Relaxed structures: amorphous SiO2/HfO2 with an oxide layer of 75% Sc and 25% Na

Each slab has the added oxide between SiO2 below and HfO2 above. Learned potentials melted, quenched and relaxed it. DFT then relaxed only its middle, for up to 12 steps.

A slab (Hf24Na2O106Sc6Si24), relaxed in r2SCAN:
162
Lattice="10.5 0 0 0 10.5 0 0 0 28" pbc="T T F"
O 4.016 4.548 5.116
O 1.372 5.433 5.235
O 9.2 5.596 5.188
O 5.059 8.904 5.197
O 6.581 5.103 5.322
O 3.246 7.139 5.295
O 7.426 7.683 5.361
O 7.062 10.428 5.434
O 5.934 2.507 5.48
O 8.515 2.015 5.583
O 2.529 9.743 5.574
Si 2.9 5.617 5.703
O 0.161 3.307 5.756
Si 5.436 4.038 5.787
Si 7.759 6.128 5.77
O 0.315 0.647 5.886
Si 0.003 4.905 5.909
Si 3.629 8.592 5.867
Si 6.535 8.962 5.863
Si 7.073 1.446 6.013
Si 9.963 1.967 6.286
Si 1.467 10.311 6.659
O 2.956 5.472 7.329
O 5.168 4.098 7.403
O 7.894 6.068 7.381
O 0.84 8.974 7.377
O 10.377 5.223 7.508
O 3.792 8.636 7.503
O 6.391 8.9 7.502
O 7.075 1.338 7.632
O 2.117 0.875 7.733
O 9.82 1.981 7.906
O 5.305 6.587 7.862
Si 4.356 5.309 8.127
O 4.625 1.343 8.211
Si 5.158 8.145 8.244
Si 9.157 5.873 8.361
Si 6.06 1.577 8.849
O 9.669 7.383 8.849
Si -0.001 8.806 8.796
Si 2.833 1.271 9.142
O 9.626 10.169 9.067
Si 10.155 1.227 9.303
O 8.724 4.793 9.539
O 6.716 2.902 9.62
O 4.303 5.047 9.689
O 3.096 2.743 9.845
O 5.196 8.483 9.798
O 1.185 1.195 9.866
O 1.049 8.845 10.027
O 6.044 0.526 10.155
Si 8.168 3.404 10.22
O 3.357 10.324 10.2
O 9.189 2.131 10.274
Si 5.011 9.863 10.615
Si 3.448 4.087 10.667
Si 2.151 9.296 11.096
O 2.283 5.121 11.165
O 2.794 7.834 11.454
O 7.79 3.64 11.808
Na 6.141 2.081 11.9
O 4.405 3.677 11.929
Si 2.514 6.391 12.186
O 5.102 9.592 12.152
O 1.939 10.075 12.456
O 2.251 2.906 12.959
O 9.936 2.868 13.036
O 3.905 6.211 13.023
Si 8.495 3.642 13.317
Si 3.844 3.074 13.364
O 1.356 6.305 13.353
O 4.668 1.723 13.552
Sc 4.805 8.143 13.565
Si 0.869 2.822 13.79
O 8.73 5.204 13.76
O 6.62 7.782 14.212
Na 6.148 5.439 14.35
Sc 2.195 10.278 14.428
O 0.908 1.379 14.512
O 7.565 2.86 14.459
O 7.716 10.309 14.553
O 3.991 3.99 14.693
Sc 5.899 0.723 14.823
O 0.457 9.381 14.83
O 4.319 9.864 14.784
Sc 9.573 0.443 14.946
O 0.848 4.036 14.877
Sc 2.761 5.782 14.889
Sc 10.192 5.899 14.861
O 3.827 7.377 15.242
Hf 7.529 8.529 15.792
O 1.327 6.746 16.091
O 9.225 7.297 16.093
O 5.859 2.043 16.416
O 9.491 1.998 16.418
O 9.407 4.623 16.545
O 2.483 2.088 16.587
O 6.013 4.632 16.564
O 2.352 9.635 16.631
O 9.26 9.829 16.644
O 6.08 9.967 16.556
Hf 7.671 3.322 16.748
O 2.547 4.622 16.744
O 6.051 7.502 16.727
Hf 4.36 8.696 16.712
Hf 0.476 8.578 16.765
Hf 0.729 3.269 16.943
Hf 4.209 3.333 16.956
O 3.923 7.079 18.02
Hf 2.434 0.671 18.131
Hf 2.208 6.05 18.139
Hf 5.938 6.018 18.119
Hf 5.998 0.699 18.193
Hf 9.339 0.655 18.199
O 7.676 1.934 18.21
Hf 9.279 5.996 18.158
O 0.669 1.814 18.354
O 4.202 1.832 18.373
O 0.49 7.177 18.361
O 0.657 4.542 18.547
O 7.677 4.487 18.495
O 7.702 7.017 18.471
O 0.612 9.819 18.515
O 4.215 9.823 18.521
O 4.309 4.54 18.593
O 7.656 9.974 18.698
O 2.414 5.703 20.241
O 5.916 5.704 20.24
O 9.415 5.703 20.239
O 2.413 0.455 20.252
O 5.916 0.454 20.25
O 9.413 0.454 20.255
O 2.415 3.174 20.439
O 5.912 3.175 20.44
O 9.413 3.175 20.441
O 2.414 8.429 20.445
O 5.913 8.428 20.444
O 9.414 8.428 20.445
Hf 0.664 4.289 20.722
Hf 4.163 4.288 20.724
Hf 7.662 4.29 20.722
Hf 0.664 9.542 20.737
Hf 4.165 9.541 20.735
Hf 7.664 9.542 20.736
Hf 2.414 1.705 21.834
Hf 5.913 1.703 21.834
Hf 9.412 1.707 21.836
Hf 9.413 6.949 21.827
Hf 2.413 6.95 21.827
Hf 5.913 6.95 21.827
O 0.665 0.409 22.212
O 4.168 0.407 22.209
O 7.662 0.408 22.211
O 0.663 5.654 22.197
O 4.165 5.654 22.197
O 7.666 5.655 22.197
O 4.162 2.849 22.255
O 0.664 2.851 22.251
O 7.661 2.851 22.253
O 0.664 8.095 22.256
O 4.162 8.095 22.257
O 7.661 8.095 22.255

A slab (Hf24Na2O106Sc6Si24), relaxed in r2SCAN:
162
Lattice="10.5 0 0 0 10.5 0 0 0 29" pbc="T T F"
O 4.233 2.712 5.45
O 6.726 3.791 5.38
O 1.91 1.123 5.839
O 9.252 4.657 5.876
O 4.84 5.424 6.044
Si 5.255 3.833 6.065
O 0.233 6.815 6.193
O 0.331 9.541 6.215
Si 3.357 1.663 6.366
Si 7.985 3.82 6.408
O 4.16 0.255 6.594
O 8.288 2.269 6.726
O 8.543 8.26 6.668
Si 10.364 5.351 6.831
Si 10.164 8.204 6.828
Si 1.011 0.326 6.941
O 1.026 4.237 6.974
O 6.202 9.382 7.068
O 4.175 7.852 7.2
Si 4.406 6.244 7.409
Si 4.647 9.438 7.447
O 10.489 1.35 7.646
O 2.946 2.609 7.647
O 5.408 3.419 7.662
Si 7.622 9.087 7.721
O 7.623 4.59 7.798
O 3.037 5.492 7.8
Si 8.918 1.454 7.964
Si 2.288 4.052 7.975
O 8.337 10.475 8.058
O 1.908 10.267 8.165
O 9.9 5.67 8.363
O 10.433 8.205 8.442
O 5.475 5.844 8.618
Si 6.268 4.406 8.651
O 4.267 9.809 8.988
O 7.386 8.302 9.107
O 8.599 2.178 9.362
Si 10.288 6.881 9.369
Si 2.792 10.238 9.527
O 1.903 4.037 9.56
O 6.619 3.744 10.078
O 1.165 6.557 10.109
O 2.809 1.203 10.208
Si 7.706 2.637 10.605
O 9.244 7.262 10.563
Si 7.711 7.86 10.606
Si 1.713 5.159 10.725
O 2.317 9.191 10.704
O 6.885 1.36 11.155
O 6.886 6.634 11.234
O 7.517 9.191 11.486
O 0.745 2.103 11.612
O 3.005 5.551 11.556
Si 2.326 1.716 11.67
O 8.771 3.215 11.666
O 0.483 4.683 11.705
Si 7.199 0.135 12.178
Si 10.298 3.281 12.226
Si 2.139 9.343 12.325
O 3.292 2.786 12.359
O 2.466 0.415 12.648
Na 10.352 6.82 12.619
Si 6.905 5.857 12.684
O 5.876 4.644 12.767
O 8.606 0.512 12.893
Sc 3.916 4.559 12.922
O 0.653 8.959 12.871
O 8.398 5.564 13.239
O 5.916 10.469 13.151
O 3.157 8.602 13.364
O 6.356 7.028 13.726
O 10.331 3.251 13.837
Na 4.283 1.516 14.048
Hf 9.654 9.875 14.07
Sc 4.988 9.121 14.236
O 8.69 8.214 14.287
O 3.102 4.659 14.784
Sc 9.366 5.051 14.901
O 0.67 5.968 14.876
Si 7.33 7.587 14.94
O 0.806 0.17 14.987
Sc 2.138 9.208 15.297
Sc 10.171 1.937 15.507
Si 2.116 5.685 15.541
O 6.273 8.625 15.549
O 3.766 10.284 15.561
O 8.88 0.394 15.68
O 2.871 7.148 15.776
O 8.895 3.482 15.915
O 7.96 6.486 15.989
O 1.969 5.108 17.117
O 2.298 1.952 17.412
O 2.221 9.072 17.373
O 10.162 1.844 17.542
O 4.786 2.007 17.494
O 10.087 8.826 17.472
O 7.574 1.836 17.64
O 9.746 5.436 17.633
O 4.563 5.456 17.581
Hf 3.555 0.24 17.712
O 4.717 8.89 17.7
O 7.601 8.961 17.661
Hf 8.682 0.171 17.797
Hf 3.441 3.625 17.834
Hf 3.494 7.297 17.781
Hf 8.783 7.269 17.796
Sc 8.769 3.491 17.872
Hf 6.144 1.934 19.029
O 7.124 3.894 18.968
Hf 0.718 5.368 19.014
O 7.185 6.951 19.007
O 1.94 7.096 19.024
Hf 0.872 8.961 19.02
Hf 0.957 1.898 19.078
Hf 5.882 5.422 19.139
Hf 6.16 8.942 19.092
O 2.071 0.175 19.238
O 2.025 3.731 19.252
O 4.729 0.235 19.447
O 7.23 0.173 19.39
O 10.007 0.134 19.472
O 4.643 3.647 19.526
O 10.023 3.62 19.537
O 9.963 7.194 19.532
O 4.67 7.171 19.575
O 0.617 1.924 21.185
O 5.867 1.926 21.185
O 0.614 5.414 21.187
O 5.865 5.416 21.187
O 0.613 8.915 21.183
O 5.862 8.92 21.181
O 3.339 1.917 21.385
O 8.588 1.918 21.379
O 3.337 5.414 21.386
O 8.587 5.417 21.383
O 3.334 8.912 21.379
O 8.586 8.918 21.373
Hf 4.448 0.164 21.667
Hf 9.7 0.168 21.665
Hf 4.453 3.666 21.673
Hf 9.703 3.667 21.669
Hf 4.448 7.164 21.669
Hf 9.699 7.167 21.666
Hf 1.864 1.914 22.772
Hf 7.115 1.916 22.769
Hf 1.863 5.412 22.774
Hf 7.114 5.417 22.772
Hf 1.862 8.91 22.77
Hf 7.114 8.916 22.765
O 0.566 0.168 23.139
O 5.817 0.17 23.138
O 0.57 3.667 23.147
O 5.821 3.67 23.148
O 0.566 7.164 23.142
O 5.818 7.171 23.14
O 3.007 0.159 23.192
O 8.259 0.164 23.19
O 3.012 3.662 23.199
O 8.262 3.665 23.192
O 3.007 7.164 23.197
O 8.259 7.17 23.191

A slab (Hf24Na2O106Sc6Si24), relaxed in r2SCAN:
162
Lattice="10.5 0 0 0 10.5 0 0 0 29" pbc="T T F"
O 2.177 1.953 5.2
O 4.917 3.121 5.462
O 10.025 1.533 5.618
O 7.594 2.522 5.714
O 1.139 9.95 5.72
O 7.888 10.375 5.847
Si 1.027 1.058 5.978
Si 3.613 2.255 5.973
O 4.228 0.771 6.147
O 7.317 7.693 6.244
Si 8.544 1.323 6.263
Si 6.32 3.353 6.299
O 6.665 4.953 6.306
O 0.892 7.412 6.458
O 9.104 5.886 6.579
O 3.289 8.769 6.598
O 0.946 4.78 6.801
Si 1.653 8.799 6.767
Si 7.343 9.203 6.847
Si 7.544 6.204 6.886
Si 0.102 6.146 7.108
Si 4.272 9.977 7.116
O 5.803 9.532 7.239
O 3.107 3.1 7.273
O 1.308 1.248 7.584
O 6.145 2.661 7.777
Si 2.081 4.221 7.808
O 8.712 1.345 7.907
O 8.376 9.32 8.127
O 3.034 5.487 8.164
O 1.35 9.315 8.309
O 3.615 0.023 8.501
O 7.179 6.339 8.465
Si 2.012 0.276 8.695
O 10.498 6.438 8.688
Si 8.544 0.18 9.031
Si 5.587 3.103 9.262
O 1.679 3.592 9.27
O 5.479 4.69 9.259
O 4.628 7.149 9.273
Si 5.958 6.189 9.474
O 4.147 2.486 9.601
Si 3.259 6.259 9.626
O 7.151 0.244 9.906
O 1.99 7.215 10.019
O 9.739 0.246 10.121
O 2.001 1.094 10.083
Si 2.642 2.633 10.209
Si 0.44 6.734 10.192
Na 5.111 9.448 10.205
O 6.616 2.689 10.438
O 9.85 7.793 10.77
O 6.597 6.586 10.861
O 3.576 5.429 10.962
Si 6.865 1.274 11.193
O 0.362 5.449 11.196
O 2.761 3.08 11.736
Si 9.666 0.521 11.755
O 5.624 0.737 12.026
O 8.262 1.336 12.024
Si 6.241 7.118 12.34
Si 9.342 8.007 12.301
O 5.491 8.54 12.304
O 0.373 1.26 12.445
O 9.421 9.588 12.53
Si 0.171 5.395 12.814
O 7.861 7.402 12.775
Hf 3.569 5.177 12.979
O 5.466 5.96 13.126
O 2.795 6.997 13.227
O 10.314 7.022 13.186
Sc 2.032 2.045 13.283
O 1.446 4.676 13.542
O 9.411 4.687 13.514
Hf 4.957 10.032 13.622
O 3.195 0.556 13.915
O 3.98 3.678 14.433
Sc 8.582 6.309 14.583
Si 2.853 7.687 14.704
Na 9.134 0.972 14.773
O 4.133 8.666 14.813
O 6.442 10.159 14.872
O 1.229 2.136 15.087
O 8.849 8.459 15.091
O 1.557 8.678 15.081
Sc 0.388 3.986 15.397
O 6.95 6.762 15.628
O 6.637 4.22 15.739
O 3 6.423 15.689
Sc 2.078 0.388 15.78
O 10.078 6.001 15.787
O 9.163 3.002 15.889
Hf 4.811 3.153 16.147
Hf 7.078 8.775 16.151
Hf 10.438 8.475 16.297
O 10.439 0.011 16.475
O 3.581 1.585 16.634
Si 7.781 3.374 16.588
O 6.748 2.103 16.845
O 1.127 4.53 17.239
O 4.608 4.787 17.318
Hf 6.378 5.854 17.334
O 5.635 7.78 17.422
Sc 2.686 5.771 17.481
O 8.796 7.475 17.503
O 1.175 7.343 17.571
O 7.915 9.901 17.581
O 8.085 4.586 17.704
O 2.026 10.036 17.74
Sc 9.992 5.657 17.811
O 5.129 10.223 18.133
Hf 10.401 0.836 18.444
Hf 3.434 0.803 18.605
Hf 6.757 0.869 18.581
O 8.677 1.887 18.718
O 1.518 1.958 18.757
O 5.057 2.212 18.825
O 10.299 9.413 19.214
O 6.766 6.591 19.334
O 3.2 6.754 19.273
Hf 1.707 8.343 19.261
Hf 8.54 8.297 19.292
Hf 5.156 8.432 19.29
O 10.175 6.678 19.517
O 3.366 9.38 19.735
O 6.868 9.34 19.797
O 3.265 4.03 20.245
O 10.284 3.989 20.19
O 6.808 3.968 20.317
O 10.31 1.422 20.561
O 3.28 1.509 20.569
O 6.839 1.47 20.553
Hf 1.532 2.958 20.698
Hf 5.025 3.017 20.733
Hf 8.551 2.959 20.722
O 1.521 7.418 21.145
O 5.023 7.417 21.14
O 8.535 7.414 21.144
Hf 3.293 5.883 21.342
Hf 6.798 5.881 21.342
Hf 10.293 5.88 21.344
O 1.542 4.895 21.841
O 5.043 4.897 21.839
O 8.541 4.891 21.849
O 1.526 9.988 21.822
O 5.031 9.99 21.81
O 8.526 9.984 21.825
Hf 3.273 0.589 22.359
Hf 6.774 0.589 22.371
Hf 10.272 0.587 22.369
O 1.532 1.925 22.524
O 5.03 1.924 22.526
O 8.533 1.921 22.542
Hf 5.029 8.325 22.946
Hf 1.529 8.32 22.951
Hf 8.532 8.317 22.952
O 3.282 7.07 23.083
O 6.783 7.072 23.08
O 10.283 7.066 23.089
O 3.285 9.511 23.662
O 6.772 9.51 23.671
O 10.278 9.507 23.671

A slab (Hf24Na2O106Sc6Si24), relaxed in r2SCAN:
162
Lattice="10.5 0 0 0 10.5 0 0 0 28" pbc="T T F"
O 4.544 0.043 5.141
O 7.251 0.693 5.058
O 0.292 7.362 5.089
O 1.915 9.595 5.213
O 9.718 9.804 5.174
O 3.735 7.748 5.283
O 5.562 2.706 5.531
O 0.119 4.393 5.506
Si 5.759 1.071 5.695
Si 0.486 8.895 5.658
Si 3.477 9.357 5.664
Si 8.717 0.44 5.79
O 9.642 1.796 5.788
O 4.323 5.068 5.788
Si 0.344 5.976 5.985
Si 3.5 6.407 6.245
Si 5.507 4.121 6.403
Si 10.071 3.192 6.5
O 6.832 5.11 6.535
O 1.92 6.02 6.463
O 9.479 6.137 6.915
O 5.866 0.78 7.291
O 8.721 3.647 7.265
O 0.529 8.757 7.292
O 3.595 9.379 7.292
O 8.28 10.356 7.261
Si 8.234 5.179 7.402
O 0.654 3.058 7.717
O 4.152 6.838 7.672
O 6.113 8.684 7.678
O 5.189 3.599 7.911
Si 6.819 10.139 7.944
Si 4.563 8.34 8.096
O 0.574 0.648 8.288
Si 0.458 9.596 8.664
O 8.072 5.542 8.904
Si 0.168 2.109 8.961
O 9.069 1.934 9.313
O 7.038 0.109 9.5
Si 5.348 3.777 9.518
O 9.594 9.094 9.591
O 4.608 8.524 9.675
O 1.624 9.183 9.734
Na 4.445 0.614 9.819
O 6.34 2.515 9.802
Si 7.643 1.558 10.032
O 3.816 3.648 9.964
O 0.93 2.914 10.122
O 6.057 5.055 10.285
Si 7.643 5.498 10.433
Si 2.459 3.132 10.743
O 2.774 1.567 10.925
O 8.137 6.977 10.886
Si 9.257 8.188 10.964
Si 1.563 8.481 11.234
O 8.506 4.381 11.264
O 0.235 7.492 11.274
Si 4.33 8.413 11.307
O 2.9 7.589 11.397
O 7.892 1.713 11.611
O 2.115 4.541 11.598
O 4.176 9.926 11.737
O 5.408 7.613 12.19
O 8.801 8.961 12.301
Si 8.198 3.146 12.364
Na 0.108 5.279 12.459
O 1.478 9.539 12.453
Sc 3.158 0.875 12.725
O 3.473 3.024 12.903
Si 2.905 4.511 13.048
O 9.646 2.837 13.065
O 7.014 3.727 13.23
O 4.971 1.301 13.514
O 4.324 5.235 13.597
O 1.363 1.359 13.841
Sc 5.364 6.943 13.979
Sc 5.256 3.204 14.053
Si 10.346 1.847 14.179
O 1.841 4.984 14.153
Hf 8.525 9.047 14.288
O 9.71 0.316 14.381
Sc 1.132 9.845 14.375
O 6.858 9.969 14.442
O 3.386 10.011 14.671
O 10.397 8.236 14.849
O 7.153 7.41 14.873
O 3.568 7.362 15.026
Hf 5.381 0.382 15.148
O 6.441 2.149 15.474
O 10.28 2.705 15.531
O 3.916 3.443 15.615
Sc 3.057 5.343 15.701
Si 3.411 8.782 15.793
O 1.904 9.062 16.425
O 4.864 9.053 16.52
O 8.574 8.92 16.631
O 5.385 6.173 16.739
O 1.433 6.346 16.798
Hf 10.477 7.805 16.814
Hf 7.024 7.473 16.946
O 8.826 6.431 17.002
O 5.033 0.993 17.144
O 8.63 1.064 17.141
O 1.646 1.495 17.244
Hf 6.861 2.246 17.397
Sc 3.547 2.499 17.361
Hf 10.24 2.379 17.456
O 8.337 3.564 17.741
O 3.086 4.424 17.752
O 5.448 3.442 18.179
O 0.014 9.212 18.296
O 0.205 4.089 18.435
O 6.786 8.965 18.431
Hf 5.023 5.325 18.511
Hf 8.601 10.137 18.485
Hf 8.874 5.243 18.615
Hf 1.665 5.534 18.622
Hf 5.015 10.107 18.637
Hf 1.732 10.426 18.578
O 3.293 9.21 18.732
O 6.952 6.18 18.904
O 6.902 1.003 19.067
O 10.343 1.107 19.11
O 3.429 1.229 19.125
O 10.412 6.58 19.086
O 3.435 6.449 19.153
O 1.662 5.218 20.728
O 5.161 5.216 20.726
O 8.659 5.218 20.729
O 1.663 10.469 20.725
O 5.16 10.465 20.727
O 8.659 10.468 20.724
O 1.662 2.495 20.921
O 5.16 2.492 20.921
O 8.66 2.494 20.92
O 1.66 7.743 20.919
O 5.16 7.74 20.921
O 8.66 7.743 20.92
Hf 3.41 1.377 21.212
Hf 6.91 1.377 21.211
Hf 10.41 1.38 21.208
Hf 3.409 6.627 21.209
Hf 6.909 6.627 21.212
Hf 10.409 6.628 21.212
Hf 1.662 3.963 22.312
Hf 5.161 3.962 22.31
Hf 8.661 3.963 22.311
Hf 1.661 9.213 22.308
Hf 5.161 9.211 22.31
Hf 8.661 9.213 22.307
O 3.41 0.004 22.684
O 6.911 0.004 22.683
O 10.41 0.006 22.677
O 3.411 2.813 22.738
O 6.911 2.813 22.737
O 10.411 2.815 22.736
O 3.411 5.254 22.683
O 6.908 5.254 22.684
O 10.41 5.256 22.684
O 3.409 8.063 22.734
O 6.911 8.063 22.736
O 10.411 8.066 22.735

A slab (Hf24Na2O106Sc6Si24), relaxed in r2SCAN:
162
Lattice="10.5 0 0 0 10.5 0 0 0 28" pbc="T T F"
O 6.674 5.241 5.007
O 9.338 4.465 5.148
O 8.583 6.984 5.237
O 5.724 2.921 5.252
O 5.652 0.36 5.381
O 0.932 2.723 5.524
O 3.814 4.537 5.463
O 0.122 8.522 5.479
O 7.84 9.416 5.475
Si 8.158 5.497 5.637
O 5.369 8.294 5.627
O 1.144 0.239 5.722
Si 5.435 4.437 5.706
O 3.397 1.702 5.815
O 3.029 6.829 5.844
Si 9.041 8.372 5.893
Si 5.002 1.686 5.997
Si 6.322 9.556 6.041
Si 0.051 3.935 6.102
Si 1.845 1.586 6.224
O 1.177 5.092 6.324
Si 1.333 9.261 6.326
Si 2.759 5.348 6.425
O 2.973 9.179 6.369
Si 4.019 7.942 6.459
O 5.596 4.886 7.268
O 8.157 5.403 7.265
O 5.412 1.902 7.543
O 9.838 3.473 7.497
O 8.956 8.503 7.515
O 6.14 9.698 7.659
O 1.737 1.59 7.844
O 4.577 7.365 7.896
O 0.969 8.95 7.882
O 3.217 5.222 8.008
Si 8.679 4.283 8.315
Si 4.744 5.787 8.321
Si 9.995 9.21 8.528
O 9.903 0.354 8.577
O 7.448 3.324 8.773
Si 6.113 2.375 8.953
Si 0.824 1.087 9.102
Si 5.964 9.891 9.249
O 9.502 5.228 9.322
O 4.398 9.714 9.617
O 6.487 0.92 9.658
O 5.4 5.712 9.759
O 1.797 0.093 9.965
O 0.233 2.278 10.036
O 5.155 3.146 10.028
O 9.613 8.638 10.002
O 6.95 8.887 10.092
Si 3.111 9.852 10.645
Si 4.868 4.579 10.833
Si 9.426 5.511 10.9
Si 8.26 8.267 10.856
O 3.31 4.907 11.027
O 8.257 6.652 11.092
O 2.705 8.409 11.273
O 9.101 3.993 11.421
Si 10.206 2.762 11.48
O 0.288 5.99 11.596
Sc 2.241 6.418 11.594
O 3.677 0.407 11.76
Na 7.553 0.718 11.96
O 5.663 4.775 12.201
O 8.253 8.979 12.332
O 0.934 3.227 12.434
O 9.503 1.701 12.504
Hf 4.243 1.139 13.461
O 2.292 6.117 13.599
O 10.166 7.744 13.666
Si 8.648 8.242 13.8
O 6.091 0.677 13.88
Sc 6.234 5.609 13.875
O 7.587 7.045 14.04
Na 1.917 8.482 13.963
Hf 0.013 2.67 14.124
O 3.801 2.94 14.073
Sc 0.249 5.874 14.102
O 9.247 4.353 14.373
O 2.966 0.081 14.509
O 6.687 3.911 14.751
Hf 3.077 4.58 14.838
O 1.179 4.085 14.898
O 8.575 9.361 15.026
O 4.729 5.748 15.231
O 8.635 2.15 15.4
Si 8.108 3.732 15.357
Sc 7.292 0.419 15.452
O 0.826 1.463 15.475
Si 1.937 0.304 15.741
O 1.052 9.453 15.832
O 0.27 6.359 15.992
O 3.129 4.091 16.925
O 8.355 4.189 16.935
O 2.873 0.649 17.045
O 5.994 0.79 17.003
Hf 9.96 9.275 17.02
O 3.226 7.182 17.077
O 8.496 0.242 17.207
O 6.137 7.476 17.229
O 5.649 3.948 17.324
Hf 4.824 5.978 17.312
Sc 9.708 2.09 17.35
Hf 9.964 5.583 17.545
Sc 4.624 2.248 17.564
O 9.043 7.542 17.559
O 0.387 3.642 17.782
O 0.309 0.642 17.969
O 0.882 8.863 18.461
Hf 7.151 0.61 18.733
Hf 2.132 4.115 18.662
Hf 7.379 7.344 18.723
Hf 2.318 7.477 18.723
Hf 6.986 3.981 18.827
O 1.003 5.887 18.77
Hf 2.019 0.243 18.854
O 8.475 2.213 19.034
O 6.116 5.738 19.037
O 2.996 2.206 19.116
O 5.922 2.207 19.113
O 8.585 5.581 19.17
O 3.486 5.651 19.158
O 3.321 9.24 19.23
O 7.734 9.253 19.29
O 5.054 0.443 20.817
O 10.306 0.451 20.822
O 5.048 3.946 20.812
O 10.3 3.96 20.819
O 5.056 7.441 20.82
O 10.308 7.465 20.829
O 2.525 0.449 21.014
O 7.775 0.45 21.018
O 2.519 3.949 21.005
O 7.771 3.955 21.012
O 2.526 7.452 21.017
O 7.777 7.454 21.024
Hf 3.635 2.2 21.294
Hf 8.885 2.204 21.299
Hf 3.639 5.698 21.295
Hf 8.889 5.704 21.308
Hf 3.641 9.2 21.301
Hf 8.893 9.204 21.313
Hf 6.301 0.447 22.405
Hf 1.052 0.453 22.407
Hf 6.297 3.948 22.4
Hf 1.051 3.953 22.402
Hf 6.302 7.447 22.408
Hf 1.057 7.454 22.412
O 2.195 2.203 22.824
O 5 2.199 22.771
O 7.442 2.2 22.824
O 10.251 2.211 22.773
O 2.201 5.698 22.823
O 5.004 5.692 22.774
O 7.447 5.697 22.833
O 10.258 5.708 22.782
O 2.2 9.204 22.829
O 5.005 9.196 22.778
O 7.447 9.2 22.835
O 10.257 9.212 22.793

A slab (Hf24Na2O106Sc6Si24), relaxed in r2SCAN:
162
Lattice="10.5 0 0 0 10.5 0 0 0 29" pbc="T T F"
O 9.456 5.36 5.461
O 6.75 5.894 5.482
O 4.896 7.964 5.456
O 4.37 0.25 5.757
O 1.628 4.806 5.843
O 0.571 7.324 5.757
O 4.18 5.397 5.915
O 2.514 9.02 5.858
Si 5.356 6.507 6.075
O 6.089 2.103 6.223
O 3.513 2.834 6.202
Si 0.357 5.767 6.196
Si 4.083 9.208 6.181
O 0.042 10.028 6.211
Si 8.049 5.33 6.287
Si 1.043 8.726 6.417
Si 3.06 4.377 6.515
Si 4.574 1.642 6.575
O 7.927 3.803 6.796
O 8.487 1.21 6.992
Si 7.349 2.369 7.204
Si 9.803 0.37 7.415
O 8.207 6.273 7.608
O 5.62 6.753 7.658
O 0.142 5.611 7.817
O 4.476 9.098 7.762
O 1.114 8.47 8.009
O 0.369 1.413 8.119
O 2.906 4.525 8.139
O 4.504 1.344 8.18
O 9.441 9.755 8.543
Si 4.758 7.742 8.595
O 6.78 2.412 8.74
Si 9.351 6.058 8.722
O 3.315 7.041 8.762
Si 0.017 8.71 9.167
Si 5.411 1.88 9.404
Si 3.01 5.583 9.37
O 9.489 7.494 9.427
Si 0.504 1.655 9.748
O 0.75 3.218 9.901
Na 7.397 9.46 9.926
O 9.411 5.04 9.979
O 5.402 8.06 10.046
O 4.731 3.022 10.247
O 1.796 0.888 10.338
O 4.323 5.435 10.287
O 1.631 5.587 10.268
O 5.809 0.646 10.353
O 0.827 8.821 10.545
O 9.745 1.141 10.617
Si 0.36 4.584 10.623
Si 4.786 4.243 11.324
O 3.148 7.688 11.547
Si 4.769 8.017 11.601
Si 1.722 8.45 11.846
Si 5.307 0.565 11.918
Si 2.325 0.808 11.867
O 3.837 1.219 11.857
O 7.806 10.323 11.858
O 6.224 4.454 11.962
Si 9.117 0.664 12.084
O 0.338 4.526 12.225
O 5.061 9.492 12.174
O 3.558 4.169 12.361
O 2.176 9.829 12.508
O 5.537 7.079 12.611
O 0.953 7.415 12.849
O 1.557 1.824 12.866
O 9.02 2.055 13.003
O 10.116 10.217 12.987
O 5.971 1.348 13.119
Sc 2.195 5.279 13.082
Sc 7.037 5.835 13.175
O 8.783 6.972 13.343
Na 6.813 9.302 13.713
Sc 9.969 3.68 13.981
O 8.074 4.275 14.043
Si 10.237 7.095 13.973
Sc 7.295 2.191 14.189
Si 1.931 1.987 14.443
O 1.843 3.613 14.615
O 0.35 5.718 14.635
O 3.104 6.049 14.65
Hf 9.786 10.36 14.933
O 7.989 0.42 14.995
O 3.134 1.081 14.962
O 6.345 6.144 15.091
O 10.262 8.304 15.141
O 4.972 9.066 15.103
O 0.501 1.52 15.188
Hf 4.623 7.106 15.545
O 6.689 2.986 15.982
O 9.562 3.508 16.001
Sc 7.806 4.776 16.027
Hf 1.885 5.099 16.217
Hf 3.799 10.156 16.237
O 2.877 8.347 16.304
O 8.753 6.629 16.835
O 3.612 5.746 17.148
O 9.843 10.15 17.058
Hf 0.105 2.168 17.211
O 5.264 0.626 17.341
O 1.041 6.557 17.307
Hf 10.126 8.065 17.271
O 1.782 0.839 17.401
O 1.36 3.628 17.433
O 5.363 7.677 17.439
Hf 6.512 2.168 17.746
O 6.648 5.167 17.665
O 8.582 1.836 17.928
Hf 7.153 7.129 17.985
Hf 2.744 7.472 18.163
O 8.495 8.617 18.579
O 3.514 9.345 18.55
O 1.023 8.604 18.745
O 5.344 3.241 18.874
Hf 8.766 0.104 19.049
Hf 5.144 5.171 19.127
Hf 1.829 10.497 19.155
Sc 4.971 10.46 19.325
O 6.902 0.773 19.524
O 0.009 0.985 19.552
O 3.578 6.417 19.669
O 3.442 1.078 19.752
O 6.656 6.471 19.75
O 1.682 5.09 21.337
O 5.189 5.091 21.34
O 8.683 5.088 21.341
O 1.682 10.34 21.337
O 5.192 10.34 21.339
O 8.683 10.338 21.342
O 1.682 2.364 21.53
O 5.184 2.365 21.532
O 8.681 2.363 21.538
O 1.684 7.615 21.529
O 5.186 7.615 21.533
O 8.684 7.614 21.535
Hf 6.933 1.248 21.826
Hf 10.432 1.249 21.824
Hf 3.434 1.251 21.821
Hf 3.435 6.501 21.821
Hf 6.935 6.498 21.825
Hf 10.433 6.5 21.823
Hf 1.683 3.835 22.919
Hf 5.184 3.835 22.922
Hf 8.683 3.834 22.924
Hf 1.686 9.085 22.92
Hf 5.188 9.085 22.922
Hf 8.686 9.084 22.924
O 3.432 2.687 23.345
O 10.434 2.686 23.349
O 3.433 5.127 23.291
O 6.933 5.125 23.298
O 10.432 5.127 23.296
O 3.435 7.937 23.347
O 10.437 7.936 23.347
O 3.435 10.377 23.29
O 6.934 10.375 23.3
O 10.434 10.377 23.297
O 6.931 2.684 23.352
O 6.935 7.934 23.351
